Relaxed point defects in BaKSiTe3 (C2/m)

Each is one defect in a periodic cell, named by the atoms that it adds and removes. Nearby atoms may have rearranged, and its site needn't be the most stable one. Unless it was free, the lattice is the bulk crystal's, which may come from another functional.

K in place of one Te atom (Ba8K9Si8Te23, charge +3), relaxed in r2SCAN:
48
Lattice="-6.9147 -6.9295 8.7751 -6.9147 6.9295 8.7751 -9.6062 -6.9295 -8.7732" pbc="T T T"
Si -9.541 -6.93 -7.589
K -11.098 -4.414 -4.477
Te -13.672 -8.934 -2.096
Te -10.026 -6.931 -2.087
Te -13.667 -4.918 -2.089
Te -9.582 -2.102 -2.079
Si -12.415 -6.929 -1.223
Ba -12.476 -2.453 -0.12
Ba -16.505 -9.158 -0.004
Ba -16.506 -4.692 -0.009
Ba -8.226 -4.659 -0.031
Ba -3.994 -2.357 0.014
Si -7.348 0.001 0.678
Si -12.329 -6.928 1.154
Te -15.24 -11.781 2.025
Te -11.099 -8.986 1.982
Te -14.684 -6.924 2.042
Te -11.097 -4.874 1.987
Te -15.235 -2.078 2.019
Te -6.958 -2.064 1.954
Te -2.315 0.001 2.002
K -18.011 -2.518 4.298
K -13.742 -9.339 4.376
K -13.74 -4.517 4.38
K -5.42 -4.524 4.375
K -9.479 -2.721 4.468
K -9.478 2.725 4.464
K -14.102 -0.003 4.579
Te -8.66 0.003 6.617
Te -16.495 -4.827 6.7
Te -12.228 -2.074 6.687
Te -12.227 2.076 6.683
Te -20.962 -6.931 6.757
Te -8.03 -4.876 6.794
Te -8.035 4.884 6.785
Te -12.89 -6.931 7.037
Si -15.472 -6.93 7.478
Si -11.002 0.001 7.529
Ba -19.394 -4.477 8.653
Ba -15.138 -2.273 8.747
Ba -10.908 -4.571 8.788
Si -11.012 0 9.906
Te -13.87 -4.866 10.732
Te -9.763 -2.016 10.755
Te -13.383 0 10.767
Te -9.764 2.016 10.754
K -12.334 -2.412 13.148
Si -13.734 0.001 16.373

K in place of one Te atom (Ba8K9Si8Te23, charge +2, atomic moments summing to 0.4 μB), relaxed in r2SCAN:
48
Lattice="-6.9147 -6.9295 8.7751 -6.9147 6.9295 8.7751 -9.6062 -6.9295 -8.7732" pbc="T T T"
Si -9.486 -6.928 -7.606
K -10.982 -4.34 -4.463
Te -13.613 -8.96 -2.123
Te -9.977 -6.923 -2.116
Te -13.616 -4.907 -2.123
Te -9.415 -2.049 -2.053
Si -12.371 -6.932 -1.274
Ba -12.35 -2.395 -0.199
Ba -16.481 -9.192 -0.043
Ba -16.482 -4.665 -0.036
Ba -8.187 -4.635 -0.039
Ba -4.072 -2.26 0.005
Si -12.313 -6.929 1.099
Si -8.11 0.001 1.122
Te -11.087 -8.987 1.92
Te -11.094 -4.867 1.92
Te -15.149 -11.787 1.969
Te -14.679 -6.93 1.959
Te -15.14 -2.067 1.969
Te -7.019 -2.069 2.014
Te -2.239 0.004 2.04
K -13.704 -9.304 4.328
K -13.708 -4.554 4.328
K -5.473 -4.475 4.333
K -17.897 -2.582 4.312
K -9.486 -2.729 4.447
K -9.487 2.732 4.449
K -14.043 0.001 4.562
Te -8.619 0.002 6.611
Te -20.978 -6.931 6.691
Te -12.712 -6.927 6.692
Te -16.333 -4.881 6.723
Te -12.182 -2.078 6.688
Te -12.188 2.083 6.688
Te -8.064 -4.891 6.792
Te -8.061 4.891 6.794
Si -15.096 -6.929 7.531
Si -10.964 0.003 7.519
Ba -19.267 -4.535 8.58
Ba -15.101 -2.292 8.731
Ba -10.988 -4.666 8.783
Si -10.978 0.001 9.894
Te -9.76 -2.047 10.717
Te -13.348 0 10.744
Te -9.768 2.052 10.719
Te -13.936 -4.858 10.79
K -12.386 -2.458 13.106
Si -13.734 0.001 16.354

Ba in place of one K atom (Ba9K7Si8Te24, charge +1), loosely relaxed in r2SCAN:
48
Lattice="-6.9147 -6.9295 8.7751 -6.9147 6.9295 8.7751 -9.6062 -6.9295 -8.7732" pbc="T T T"
Si -9.597 -6.926 -7.557
Ba -10.999 -4.378 -4.391
Te -10.015 -6.926 -2.105
Te -13.628 -4.849 -2.058
Te -13.615 -8.973 -2.033
Te -9.494 -2.091 -2.04
Si -12.399 -6.921 -1.225
Ba -8.241 -4.659 0.012
Ba -12.4 -2.272 0.024
Ba -4.138 -2.306 0.054
Si -12.353 -6.911 1.151
Si -8.27 -0.021 1.167
Te -11.111 -8.958 1.952
Te -14.722 -6.92 2.014
Te -11.147 -4.864 1.987
Te -7.043 -2.064 2.003
Te -15.296 -2.048 2.03
Te -10.637 -0.002 2.039
Te -15.282 -11.788 2.058
Te -2.374 0.006 2.094
K -13.671 -9.41 4.374
K -13.77 -4.439 4.386
K -5.531 -4.44 4.382
K -17.911 -2.59 4.385
K -9.645 -2.498 4.384
K -9.646 2.49 4.382
Te -12.813 -6.963 6.726
Te -16.44 -4.914 6.732
Te -8.664 -0.004 6.727
Te -21.097 -6.928 6.761
Te -8.152 -4.858 6.778
Te -12.259 -2.064 6.756
Te -12.254 2.042 6.801
Te -8.192 4.906 6.813
Si -15.188 -6.936 7.567
Si -11.032 -0.023 7.596
Ba -11.062 -4.662 8.742
Ba -15.161 -2.303 8.711
Ba -19.301 -4.628 8.774
Ba -6.901 -2.271 8.752
Ba -6.919 2.3 8.763
Si -11.028 -0.007 9.97
Te -13.958 -4.888 10.734
Te -9.819 -2.1 10.797
Te -13.403 -0.024 10.813
Te -9.777 2.015 10.807
K -12.55 -2.474 13.165
Si -13.862 0.022 16.391

Ba in place of one Si atom (Ba9K8Si7Te24, charge -2), relaxed in r2SCAN:
48
Lattice="-6.9147 -6.9295 8.7751 -6.9147 6.9295 8.7751 -9.6062 -6.9295 -8.7732" pbc="T T T"
Ba -9.347 -6.922 -7.136
K -10.933 -4.269 -4.426
Te -9.942 -6.927 -2.206
Te -13.549 -8.996 -2.115
Te -13.557 -4.863 -2.108
Te -9.474 -2.036 -2.018
Si -12.317 -6.928 -1.33
Ba -8.193 -4.64 -0.103
Ba -12.428 -2.348 0.042
Ba -4 -2.225 0.134
Si -12.285 -6.928 1.039
Si -8.27 0.001 1.215
Te -14.65 -6.925 1.831
Te -10.992 -8.927 1.89
Te -10.988 -4.936 1.898
Te -7.081 -2.089 1.986
Te -10.674 -0.005 2.001
Te -14.94 -11.006 2.289
Te -14.938 -2.839 2.291
Te -2.951 0.002 2.47
K -17.842 -2.658 4.346
K -9.752 -2.457 4.271
K -9.761 2.45 4.261
K -5.5 -4.508 4.42
K -13.495 -9.1 4.482
K -13.503 -4.756 4.477
Te -8.387 -4.754 6.398
Te -8.389 4.745 6.37
Te -8.641 0.003 6.633
Te -16.393 -4.897 6.758
Te -12.203 -2.072 6.785
Te -12.205 2.077 6.787
Te -21.36 -6.938 7.013
Te -12.763 -6.924 6.956
Si -7.511 -6.944 7.433
Si -15.199 -6.93 7.636
Si -10.987 0.003 7.552
Ba -6.857 -2.331 8.646
Ba -15.11 -2.287 8.665
Ba -6.861 2.339 8.651
Ba -19.344 -4.589 8.814
Ba -10.924 -4.694 8.918
Si -10.955 0.003 9.917
Te -14.004 -4.834 10.763
Te -9.723 -2.025 10.771
Te -13.339 -0.002 10.756
Te -9.73 2.034 10.773
K -12.41 -2.43 13.189

Ba in place of one Si atom (Ba9K8Si7Te24, charge -1, atomic moments summing to 0.5 μB), relaxed in r2SCAN:
48
Lattice="-6.9147 -6.9295 8.7751 -6.9147 6.9295 8.7751 -9.6062 -6.9295 -8.7732" pbc="T T T"
Ba -9.537 -6.929 -7.551
K -10.92 -4.356 -4.425
Te -9.967 -6.929 -2.167
Te -13.568 -8.984 -2.062
Te -13.566 -4.871 -2.058
Te -9.504 -2.041 -2.021
Si -12.326 -6.929 -1.267
Ba -8.208 -4.655 -0.107
Ba -16.418 -9.202 0.02
Ba -16.42 -4.657 0.022
Ba -12.39 -2.374 0.065
Ba -4.136 -2.257 0.185
Si -12.257 -6.93 1.104
Si -8.336 0.002 1.201
Te -10.971 -8.931 1.949
Te -14.613 -6.926 1.953
Te -10.973 -4.928 1.952
Te -7.164 -2.088 1.997
Te -10.721 0.001 2.02
Te -14.949 -11.221 2.272
Te -14.95 -2.641 2.274
Te -2.996 0 2.429
K -5.493 -4.295 4.31
K -9.771 -2.431 4.313
K -9.774 2.435 4.315
K -17.836 -2.572 4.35
K -13.564 -9.191 4.471
K -13.562 -4.67 4.474
Te -8.306 -4.763 6.541
Te -8.304 4.77 6.541
Te -21.154 -6.929 6.644
Te -8.609 0.003 6.7
Te -16.413 -4.885 6.751
Te -12.184 -2.068 6.812
Te -12.187 2.07 6.815
Te -12.798 -6.933 6.93
Si -15.231 -6.929 7.618
Si -10.966 0.001 7.601
Ba -15.119 -2.273 8.666
Ba -19.306 -4.555 8.835
Ba -11.052 -4.673 8.958
Si -10.952 0.001 9.967
Te -14.08 -4.838 10.776
Te -9.724 -2.04 10.805
Te -13.338 0.002 10.798
Te -9.723 2.039 10.808
K -12.407 -2.641 13.085
Si -14.044 0.004 15.641

Ba in place of one Te atom (Ba9K8Si8Te23, charge +2), relaxed in r2SCAN:
48
Lattice="-6.9147 -6.9295 8.7751 -6.9147 6.9295 8.7751 -9.6062 -6.9295 -8.7732" pbc="T T T"
Si -9.484 -6.928 -7.614
K -11.008 -4.223 -4.449
Te -13.553 -8.999 -2.09
Te -9.939 -6.928 -2.103
Te -13.562 -4.874 -2.095
Te -9.382 -2.049 -2.105
Si -12.372 -6.933 -1.277
Ba -12.223 -2.324 -0.184
Ba -16.458 -9.198 -0.07
Ba -16.46 -4.661 -0.064
Ba -8.173 -4.57 0.005
Ba -4.097 -2.231 0.043
Si -12.288 -6.931 1.093
Si -8.619 0.007 1.251
Te -11.082 -8.987 1.92
Te -14.671 -6.931 1.911
Te -11.083 -4.874 1.917
Te -7.069 -1.986 1.935
Te -15.092 -11.812 2.011
Te -15.09 -2.044 2.006
Te -2.203 0 2.1
K -5.527 -4.398 4.271
K -17.921 -2.704 4.329
K -13.666 -9.177 4.352
K -13.662 -4.679 4.35
K -9.434 -2.658 4.356
K -9.437 2.658 4.355
Ba -14.16 -0.001 4.641
Te -12.189 -2.059 6.624
Te -8.596 0.003 6.604
Te -12.194 2.06 6.623
Te -20.969 -6.928 6.675
Te -16.29 -4.866 6.671
Te -12.729 -6.926 6.782
Te -8.073 -4.894 6.803
Te -8.071 4.894 6.806
Si -10.94 0.001 7.502
Si -15.119 -6.923 7.681
Ba -19.128 -4.617 8.602
Ba -11.009 -4.698 8.821
Ba -15.085 -2.351 8.784
Si -10.983 0.002 9.881
Te -13.979 -4.934 10.71
Te -9.751 -2.04 10.679
Te -13.343 0.005 10.727
Te -9.753 2.045 10.681
K -12.442 -2.527 13.045
Si -13.721 0.001 16.334

Ba in place of one Te atom (Ba9K8Si8Te23, charge +4), relaxed in r2SCAN:
48
Lattice="-6.9147 -6.9295 8.7751 -6.9147 6.9295 8.7751 -9.6062 -6.9295 -8.7732" pbc="T T T"
Si -9.551 -6.928 -7.588
K -11.164 -4.329 -4.488
Te -13.674 -8.934 -2.108
Te -10.012 -6.931 -2.068
Te -13.676 -4.928 -2.107
Te -9.562 -2.105 -2.071
Si -12.445 -6.931 -1.227
Ba -12.46 -2.464 -0.138
Ba -8.229 -4.626 0.029
Ba -3.98 -2.326 0
Si -7.332 -0.001 0.698
Si -12.327 -6.93 1.151
Te -11.109 -8.983 1.987
Te -14.69 -6.928 2.013
Te -11.109 -4.876 1.986
Te -6.906 -2.058 1.975
Te -2.304 0.003 2.035
Te -15.219 -11.792 2.065
Te -15.217 -2.066 2.061
K -18.079 -2.597 4.285
K -13.724 -9.239 4.389
K -13.723 -4.615 4.392
K -5.414 -4.541 4.366
K -9.431 -2.749 4.455
K -9.429 2.747 4.457
Ba -14.242 0.002 4.646
Te -12.266 -2.058 6.635
Te -8.676 -0.001 6.59
Te -12.266 2.059 6.631
Te -16.475 -4.819 6.706
Te -20.932 -6.929 6.762
Te -8.002 -4.877 6.808
Te -8 4.88 6.809
Te -12.886 -6.93 7.036
Si -15.461 -6.928 7.496
Si -11.006 0.001 7.509
Ba -19.375 -4.468 8.64
Ba -6.908 -2.207 8.748
Ba -6.909 2.209 8.749
Ba -10.895 -4.603 8.774
Ba -15.142 -2.303 8.81
Si -11.045 0.002 9.888
Te -9.785 -2.01 10.705
Te -9.784 2.012 10.709
Te -13.817 -4.876 10.754
Te -13.403 0.002 10.765
K -12.328 -2.389 13.14
Si -13.701 0.002 16.37

Ba in place of one Te atom (Ba9K8Si8Te23, charge +3, atomic moments summing to 0.4 μB), relaxed in r2SCAN:
48
Lattice="-6.9147 -6.9295 8.7751 -6.9147 6.9295 8.7751 -9.6062 -6.9295 -8.7732" pbc="T T T"
Si -9.5 -6.927 -7.601
K -11.04 -4.246 -4.474
Te -13.604 -8.965 -2.132
Te -9.961 -6.925 -2.096
Te -13.614 -4.908 -2.139
Te -9.392 -2.048 -2.05
Si -12.399 -6.932 -1.28
Ba -12.328 -2.405 -0.219
Ba -8.188 -4.6 0.019
Ba -4.057 -2.24 0.008
Si -12.308 -6.931 1.093
Si -8.101 0.002 1.144
Te -11.096 -8.986 1.92
Te -14.683 -6.932 1.924
Te -11.098 -4.873 1.919
Te -15.122 -11.802 2.011
Te -15.118 -2.053 2.008
Te -6.976 -2.05 2.036
Te -2.229 0.002 2.084
K -13.698 -9.221 4.323
K -13.698 -4.637 4.32
K -5.468 -4.487 4.326
K -17.952 -2.676 4.302
K -9.451 -2.758 4.433
K -9.452 2.761 4.436
Ba -14.184 0 4.631
Te -12.221 -2.063 6.632
Te -8.635 0.002 6.574
Te -12.223 2.063 6.633
Te -20.959 -6.929 6.702
Te -12.697 -6.928 6.702
Te -16.302 -4.872 6.726
Te -8.047 -4.893 6.812
Te -8.043 4.892 6.814
Si -15.08 -6.926 7.549
Si -10.965 0 7.498
Ba -19.236 -4.535 8.567
Ba -6.88 -2.241 8.703
Ba -6.882 2.241 8.71
Ba -10.973 -4.687 8.786
Ba -15.102 -2.321 8.794
Si -11.003 0.003 9.875
Te -9.774 -2.039 10.673
Te -13.361 0.003 10.74
Te -9.777 2.045 10.675
Te -13.895 -4.872 10.81
K -12.382 -2.441 13.098
Si -13.713 0.001 16.355

Si in place of one K atom (Ba8K7Si9Te24, charge +1), relaxed in r2SCAN:
48
Lattice="-6.9147 -6.9295 8.7751 -6.9147 6.9295 8.7751 -9.6062 -6.9295 -8.7732" pbc="T T T"
Si -9.64 -7.021 -7.448
Te -8.705 -4.963 -6.26
Si -10.961 -5.169 -4.593
Te -10.114 -6.797 -2.482
Te -13.673 -4.898 -2.235
Te -9.493 -2.033 -2.145
Te -13.62 -9.043 -2.003
Si -12.451 -6.9 -1.365
Ba -12.373 -2.326 -0.162
Ba -8.239 -4.596 -0.147
Ba -4.193 -2.325 0.024
Ba -16.53 -9.223 0.134
Si -12.284 -6.879 1.02
Si -8.305 -0.011 1.172
Te -11.08 -8.918 1.904
Te -14.643 -6.866 1.916
Te -11.094 -4.834 1.868
Te -15.27 -2.118 2.017
Te -7.064 -2.061 1.987
Te -10.68 -0.073 2.038
Te -2.387 -0.045 2.353
K -13.701 -9.284 4.383
K -13.714 -4.464 4.38
K -5.589 -4.44 4.374
K -17.916 -2.835 4.389
K -9.649 -2.549 4.369
K -9.637 2.447 4.385
Te -8.635 -0.083 6.724
Te -12.221 2.037 6.727
Te -12.803 -6.891 6.802
Te -16.443 -4.893 6.792
Te -12.229 -2.093 6.752
Te -21.163 -6.824 6.883
Te -8.205 -4.824 6.91
Te -8.209 4.953 6.852
Si -15.209 -6.966 7.583
Si -11.013 -0.031 7.573
Si -7.011 -6.872 7.721
Ba -15.144 -2.259 8.654
Ba -6.921 2.275 8.682
Ba -19.267 -4.632 8.859
Ba -11.088 -4.605 8.908
Si -11.022 -0.03 9.938
Te -14.049 -4.836 10.747
Te -13.424 0.021 10.733
Te -9.804 2.041 10.738
Te -9.802 -2.028 10.87
K -12.435 -2.4 13.172

Si in place of one K atom (Ba8K7Si9Te24, charge -1), loosely relaxed in r2SCAN:
48
Lattice="-6.9147 -6.9295 8.7751 -6.9147 6.9295 8.7751 -9.6062 -6.9295 -8.7732" pbc="T T T"
Si -9.545 -6.882 -7.489
Si -11.275 -4.887 -4.538
Te -13.243 -4.954 -2.494
Te -9.98 -7.307 -2.069
Te -9.403 -2.023 -2.102
Te -13.886 -8.964 -1.924
Si -12.356 -7.064 -1.313
Ba -12.333 -2.281 -0.275
Ba -8.256 -4.766 -0.242
Ba -4.176 -2.297 0.11
Si -12.363 -6.849 1.055
Si -8.307 -0.06 1.196
Te -11.126 -4.791 1.828
Te -7.165 -2.196 1.949
Te -15.218 -2.068 1.892
Te -11.184 -8.894 1.983
Te -14.718 -6.705 1.961
Te -10.717 -0.053 1.964
Te -15.299 -11.756 2.117
Te -2.307 0.003 2.277
K -5.545 -4.466 4.299
K -17.911 -2.77 4.343
K -9.745 2.473 4.303
K -13.777 -9.252 4.36
K -13.696 -4.326 4.43
K -9.701 -2.504 4.395
Te -8.622 0.026 6.58
Te -12.262 2.235 6.609
Te -21.194 -6.847 6.768
Te -16.411 -4.875 6.834
Te -12.267 -2.001 6.765
Te -8.302 5.078 6.798
Te -12.737 -6.795 6.878
Te -8.176 -4.655 6.976
Si -11.032 0.155 7.473
Si -15.155 -6.926 7.612
Si -7.027 -6.782 7.695
Ba -6.837 2.368 8.488
Ba -19.399 -4.55 8.781
Ba -15.109 -2.365 8.872
Ba -11.027 -4.409 9.084
Ba -7.322 -2.061 9.238
Si -10.756 -0.216 9.762
Te -13.219 0.004 10.626
Te -9.584 1.977 10.622
Te -13.971 -4.991 10.908
Te -9.556 -2.844 11.822
K -12.655 -2.338 13.167

Si in place of one K atom (Ba8K7Si9Te24, charge -3), relaxed in r2SCAN:
48
Lattice="-6.9147 -6.9295 8.7751 -6.9147 6.9295 8.7751 -9.6062 -6.9295 -8.7732" pbc="T T T"
Si -9.541 -6.917 -7.565
Si -11.29 -4.612 -4.066
Te -9.91 -2.849 -2.719
Te -13.488 -4.921 -2.251
Te -10.074 -7.229 -1.977
Te -13.918 -8.966 -1.838
Si -12.448 -7.025 -1.21
Ba -8.283 -4.622 -0.269
Ba -12.205 -2.2 -0.343
Ba -4.144 -2.335 -0.034
Ba -16.941 -9.034 0.555
Si -8.196 0.1 1.145
Si -12.389 -6.846 1.151
Te -11.152 -4.759 1.864
Te -15.129 -2.05 1.857
Te -7.064 -2.097 1.938
Te -2.313 -0.206 1.982
Te -10.631 0.002 1.983
Te -15.288 -11.799 2.087
Te -11.198 -8.886 2.077
Te -14.75 -6.712 2.056
K -5.508 -4.391 4.232
K -17.869 -2.667 4.339
K -9.688 2.485 4.335
K -9.64 -2.463 4.359
K -13.839 -9.173 4.497
K -13.719 -4.36 4.502
Te -12.292 2.158 6.526
Te -8.605 0.015 6.629
Te -21.1 -6.789 6.683
Te -8.195 5.054 6.707
Te -16.451 -4.882 6.843
Te -12.223 -2.051 6.771
Te -12.674 -6.744 6.913
Te -8.098 -4.647 6.937
Si -11.033 0.13 7.486
Si -15.195 -7.094 7.578
Si -6.933 -6.788 7.623
Ba -6.815 2.392 8.551
Ba -19.367 -4.549 8.826
Ba -15.116 -2.368 8.847
Ba -10.981 -4.512 9.081
Si -10.787 -0.23 9.783
Te -13.273 0.073 10.576
Te -9.607 1.97 10.629
Te -13.897 -4.839 11.022
Te -9.606 -2.886 11.791
K -12.599 -2.262 13.109

Si in place of one K atom (Ba8K7Si9Te24, charge -2, atomic moments summing to 0.4 μB), loosely relaxed in r2SCAN:
48
Lattice="-6.9147 -6.9295 8.7751 -6.9147 6.9295 8.7751 -9.6062 -6.9295 -8.7732" pbc="T T T"
Si -9.573 -6.917 -7.545
Si -11.146 -4.218 -3.813
Te -13.385 -4.869 -2.291
Te -9.658 -2.317 -2.336
Te -10.039 -7.252 -2.065
Te -13.913 -8.907 -1.913
Si -12.391 -7.019 -1.255
Ba -8.269 -4.742 -0.26
Ba -12.34 -2.232 -0.198
Ba -4.151 -2.3 0.001
Ba -16.886 -9.072 0.495
Si -12.359 -6.873 1.113
Si -8.29 0.001 1.106
Te -11.118 -4.807 1.863
Te -7.144 -2.153 1.877
Te -15.213 -2.075 1.913
Te -11.158 -8.925 1.99
Te -14.719 -6.754 2.018
Te -10.685 0.011 1.965
Te -15.246 -11.817 2.052
Te -2.33 -0.112 2.069
K -5.554 -4.474 4.232
K -17.949 -2.685 4.295
K -9.685 2.472 4.339
K -13.785 -9.301 4.388
K -13.715 -4.36 4.442
K -9.651 -2.482 4.371
Te -8.608 -0.004 6.629
Te -12.273 2.149 6.566
Te -21.136 -6.847 6.692
Te -8.218 5.013 6.734
Te -16.463 -4.882 6.754
Te -12.217 -2.08 6.76
Te -12.724 -6.767 6.869
Te -8.149 -4.696 6.945
Si -15.202 -6.988 7.512
Si -11.034 0.095 7.487
Si -6.964 -6.823 7.639
Ba -6.851 2.351 8.572
Ba -19.39 -4.543 8.736
Ba -15.121 -2.39 8.781
Ba -10.967 -4.433 9.158
Si -10.787 -0.273 9.782
Te -13.271 -0.026 10.585
Te -9.659 1.95 10.617
Te -13.967 -4.925 10.894
Te -9.492 -2.735 11.908
K -12.611 -2.347 13.126

Si in place of one Ba atom (Ba7K8Si9Te24, charge -2), loosely relaxed in r2SCAN:
48
Lattice="-6.9147 -6.9295 8.7751 -6.9147 6.9295 8.7751 -9.6062 -6.9295 -8.7732" pbc="T T T"
Si -9.671 -7.109 -7.686
K -10.944 -4.363 -4.401
Te -9.744 -6.751 -2.048
Te -9.402 -1.956 -2.026
Te -13.486 -4.995 -1.946
Te -15.024 -9.268 -1.613
Si -12.225 -7.207 -1.239
Ba -4.086 -2.19 -0.106
Ba -16.431 -5.244 0.044
Ba -8.176 -4.533 0.025
Ba -12.361 -2.336 -0.011
Si -8.223 0.132 1.145
Si -12.193 -6.865 1.15
Te -15.562 -11.76 1.557
Te -10.646 0.171 1.885
Te -15.348 -2.17 1.981
Te -6.985 -1.911 1.986
Te -2.402 -0.025 2.033
Te -11.04 -8.989 2.065
Te -10.977 -4.786 2.1
Te -14.478 -6.931 2.222
K -9.704 -2.37 4.291
K -5.597 -4.458 4.394
K -13.707 -4.316 4.387
K -9.575 2.377 4.382
K -13.604 -9.313 4.467
K -17.934 -2.292 4.54
Te -8.28 -5.387 6.555
Te -21.058 -7.015 6.725
Te -16.433 -4.77 6.718
Te -8.79 -0.166 6.734
Te -12.264 2.118 6.746
Te -12.741 -6.69 6.794
Te -12.331 -2.006 6.788
Te -8.007 4.435 6.822
Si -15.148 -6.792 7.557
Si -11.088 0.037 7.638
Si -7.362 -3.428 8.321
Ba -19.501 -4.231 8.559
Ba -15.17 -2.217 8.774
Ba -10.725 -4.302 8.858
Si -11.072 0.08 10.037
Te -13.836 -4.79 10.732
Te -9.879 2.212 10.748
Te -13.468 0.045 10.861
Te -9.766 -1.792 11.028
K -12.372 -2.618 13.197
Si -13.826 -0.348 16.286

Si in place of one Ba atom (Ba7K8Si9Te24, charge -4), loosely relaxed in r2SCAN:
48
Lattice="-6.9147 -6.9295 8.7751 -6.9147 6.9295 8.7751 -9.6062 -6.9295 -8.7732" pbc="T T T"
Si -9.595 -6.989 -8.051
K -10.979 -4.475 -4.417
Te -9.511 -6.731 -2.112
Te -13.575 -4.826 -2.019
Te -9.41 -1.998 -2.023
Te -14.431 -9.086 -1.551
Si -12.341 -7.125 -1.482
Si -16.497 -9.727 -0.012
Ba -16.478 -5.031 -0.032
Ba -8.215 -4.541 0.031
Ba -12.381 -2.323 -0.034
Ba -4.098 -2.338 -0.016
Si -12.332 -6.928 0.997
Si -8.232 0.066 1.201
Te -15.471 -11.708 1.68
Te -15.354 -2.051 1.878
Te -2.309 -0.003 1.88
Te -11.098 -8.984 1.99
Te -11.074 -4.879 2.014
Te -10.621 0.03 2.014
Te -6.992 -1.96 2.069
Te -14.586 -6.951 2.156
K -13.777 -4.367 4.315
K -13.705 -9.458 4.361
K -9.672 -2.546 4.41
K -17.914 -2.161 4.529
K -9.64 2.342 4.456
K -5.537 -4.521 4.629
Te -20.644 -6.937 6.734
Te -12.769 -6.854 6.772
Te -16.346 -4.771 6.773
Te -12.34 -2.067 6.786
Te -8.776 -0.189 6.778
Te -12.305 2.035 6.788
Te -8.299 4.373 6.888
Te -8.108 -4.424 7.052
Si -15.159 -6.855 7.596
Si -11.087 -0.027 7.652
Ba -19.389 -4.519 8.687
Ba -15.172 -2.153 8.778
Ba -10.984 -4.508 8.85
Si -11.105 -0.009 10.052
Te -13.943 -4.802 10.793
Te -9.848 2.051 10.85
Te -13.493 0.103 10.91
Te -9.985 -2.027 10.979
K -12.547 -2.365 13.391
Si -13.823 -0.052 15.795

Si in place of one Ba atom (Ba7K8Si9Te24, charge -1, atomic moments summing to 0.3 μB), relaxed in r2SCAN:
48
Lattice="-6.9147 -6.9295 8.7751 -6.9147 6.9295 8.7751 -9.6062 -6.9295 -8.7732" pbc="T T T"
Si -9.662 -7.119 -7.592
K -11.093 -4.329 -4.421
Te -13.622 -8.794 -2.147
Te -9.955 -6.828 -2.094
Te -13.578 -4.765 -1.955
Te -9.5 -2.004 -2.01
Si -12.342 -6.861 -1.23
Si -16.158 -10.237 -0.201
Ba -8.27 -4.589 0.002
Ba -4.159 -2.282 -0.041
Ba -12.382 -2.25 0.071
Si -12.342 -6.924 1.161
Si -8.284 0.069 1.181
Te -15.479 -11.871 1.904
Te -11.101 -8.98 1.991
Te -14.671 -7.076 2.05
Te -11.123 -4.86 2.034
Te -15.349 -2.229 1.984
Te -7.068 -1.994 2.005
Te -2.423 -0.067 2.034
Te -10.68 0.139 1.983
K -9.726 -2.439 4.346
K -13.733 -9.397 4.413
K -13.83 -4.483 4.364
K -5.485 -4.372 4.443
K -17.893 -2.479 4.403
K -9.65 2.453 4.4
Te -21.037 -7.014 6.728
Te -12.349 -2.049 6.747
Te -8.759 -0.112 6.668
Te -12.325 2.067 6.742
Te -12.816 -6.839 6.778
Te -16.486 -4.839 6.775
Te -8.103 4.693 6.792
Te -8.001 -4.929 6.972
Si -15.213 -6.865 7.588
Si -11.082 0.001 7.571
Ba -19.516 -4.444 8.681
Ba -10.966 -4.497 8.828
Ba -15.199 -2.255 8.754
Ba -6.923 1.894 8.78
Si -11.071 0.01 9.958
Te -13.924 -4.831 10.765
Te -9.767 -1.954 10.784
Te -13.458 0.051 10.831
Te -9.874 2.108 10.752
K -12.427 -2.504 13.116
Si -13.788 -0.204 16.369

Si in place of one Ba atom (Ba7K8Si9Te24, charge -3, atomic moments summing to 0.5 μB), loosely relaxed in r2SCAN:
48
Lattice="-6.9147 -6.9295 8.7751 -6.9147 6.9295 8.7751 -9.6062 -6.9295 -8.7732" pbc="T T T"
Si -9.61 -7.005 -7.809
K -10.975 -4.393 -4.393
Te -9.576 -6.69 -2.101
Te -13.567 -4.821 -2.016
Te -9.423 -1.989 -2.004
Te -14.435 -9.164 -1.593
Si -12.303 -7.102 -1.485
Ba -16.472 -5.015 -0.04
Ba -12.391 -2.323 -0.009
Ba -4.086 -2.291 -0.016
Ba -8.197 -4.527 0.052
Si -12.324 -6.926 0.984
Si -8.236 0.08 1.199
Te -15.457 -11.714 1.707
Te -11.115 -8.998 1.965
Te -11.086 -4.876 2.013
Te -15.352 -2.092 1.96
Te -10.625 0.033 2.017
Te -2.345 0.01 1.975
Te -14.603 -6.973 2.094
Te -6.979 -1.936 2.065
K -13.779 -4.422 4.331
K -13.718 -9.416 4.376
K -9.681 -2.555 4.388
K -9.63 2.402 4.434
K -5.517 -4.448 4.526
K -17.959 -2.194 4.589
Te -20.871 -6.979 6.731
Te -8.76 -0.174 6.742
Te -12.766 -6.839 6.787
Te -16.373 -4.786 6.765
Te -12.326 -2.054 6.773
Te -12.27 2.073 6.784
Te -8.216 4.56 6.825
Te -8.117 -4.669 6.927
Si -15.161 -6.849 7.6
Si -11.072 -0.012 7.633
Si -6.906 -2.937 8.61
Ba -19.398 -4.545 8.68
Ba -15.181 -2.148 8.76
Ba -10.954 -4.471 8.853
Si -11.079 0.01 10.031
Te -13.941 -4.784 10.771
Te -9.833 2.087 10.808
Te -13.468 0.09 10.899
Te -9.906 -1.979 10.952
K -12.486 -2.476 13.285
Si -13.816 -0.106 16.109
